Relaxed surfaces of Y5UN6 (C2/m)

Miller indices refer to the conventional cell with roughly a = 5.9 Å, b = 10.3 Å, c = 5.9 Å, beta = 109.4°. A slab's termination, or an adsorbate's site, needn't be the most stable one. Unless it was free, the lattice is the bulk crystal's, which may come from another functional.

A (131) slab (30 N, 5 U and 25 Y atoms), relaxed in PBEsol:
60
Lattice="7.6431 0 0 3.0537 9.1677 0 0 0 25.3373" pbc="T T F"
Y 0.028 0.019 7.916
Y 3.026 1.545 7.892
N 0.801 2.305 7.871
Y 6.142 3.058 7.914
N 3.856 4 7.866
Y 1.521 4.566 7.938
N 6.716 5.408 7.897
U 4.573 6.111 7.852
N 2.477 6.799 7.863
Y 7.633 7.631 7.914
N 5.296 8.243 7.878
N 5.338 0.758 8.091
N 4.598 6.117 10.103
N 7.555 0.037 10.227
N 3.147 1.487 10.181
N 6.08 2.951 10.214
N 7.669 7.742 10.202
U 5.347 0.765 10.27
Y 0.773 2.286 10.268
Y 3.824 3.828 10.273
N 9.154 4.582 10.311
Y 6.869 5.352 10.278
Y 2.298 6.873 10.271
Y 5.333 8.399 10.294
N 5.365 0.774 12.545
Y 0 0 12.669
Y 3.054 1.527 12.671
N 8.444 2.434 12.669
Y 6.099 3.061 12.679
N 3.704 3.873 12.675
U 1.527 4.584 12.669
N 6.993 5.294 12.662
Y 4.598 6.107 12.658
N 2.253 6.733 12.669
Y 7.643 7.641 12.667
N 5.331 8.393 12.793
Y 5.364 0.769 15.044
N 1.543 4.586 15.026
N 3.027 1.425 15.135
Y 8.398 2.295 15.067
Y 3.828 3.815 15.06
Y 6.872 5.34 15.064
N 4.617 6.216 15.123
Y 9.924 6.881 15.069
U 5.35 8.403 15.067
N 3.142 9.131 15.11
N 6.098 3.051 15.235
N 7.55 7.681 15.156
N 5.358 8.41 17.247
Y 3.064 1.537 17.423
N 3.981 3.76 17.44
Y 1.533 4.602 17.399
Y 4.555 6.11 17.423
Y 7.671 7.623 17.445
Y 10.669 9.149 17.421
N 5.4 0.924 17.459
N 8.219 2.368 17.474
U 6.124 3.057 17.485
N 6.84 5.168 17.471
N 9.896 6.863 17.466

A (131) slab with N4UY5 beyond the crystal's formula (28 N, 5 U and 25 Y atoms), relaxed in PBEsol:
58
Lattice="7.6431 0 0 3.0537 9.1677 0 0 0 25.1196" pbc="T T F"
Y 3.098 1.478 7.774
Y 6.033 3.099 7.777
N 3.874 3.999 7.754
Y 9.195 4.67 7.818
N 6.71 5.405 7.784
U 4.596 6.122 7.758
N 2.425 6.819 7.763
Y 7.624 7.623 7.825
N 5.285 8.242 7.768
Y 3.022 9.075 7.785
N 5.311 0.771 7.95
N 4.6 6.12 9.999
N 7.548 0.043 10.111
N 3.153 1.481 10.06
N 6.078 2.942 10.095
N 7.668 7.747 10.113
U 5.36 0.768 10.162
Y 0.78 2.29 10.192
Y 3.807 3.826 10.156
N 9.153 4.584 10.199
Y 6.875 5.342 10.164
Y 2.293 6.871 10.182
Y 5.326 8.407 10.179
N 5.365 0.774 12.438
N 8.44 2.423 12.537
Y 0 0 12.56
Y 3.057 1.525 12.557
Y 6.098 3.062 12.57
N 3.702 3.875 12.569
U 1.527 4.584 12.56
N 6.994 5.292 12.55
Y 4.599 6.106 12.55
N 2.257 6.745 12.583
Y 7.639 7.643 12.562
N 5.331 8.393 12.681
Y 5.371 0.761 14.94
Y 8.403 2.297 14.938
N 1.544 4.584 14.92
Y 9.917 6.877 14.928
N 3.029 1.42 15.007
Y 3.822 3.826 14.956
Y 6.89 5.342 14.964
N 4.619 6.225 15.024
U 5.337 8.4 14.957
N 3.149 9.125 15.009
N 6.097 3.048 15.12
N 7.543 7.686 15.06
N 5.386 8.397 17.169
Y 0.031 0.093 17.334
Y 3.073 1.544 17.295
N 3.987 3.763 17.335
Y 1.502 4.498 17.301
Y 4.663 6.069 17.343
Y 7.599 7.69 17.346
N 5.412 0.926 17.351
N 8.272 2.349 17.356
U 6.101 3.046 17.362
N 6.823 5.169 17.366
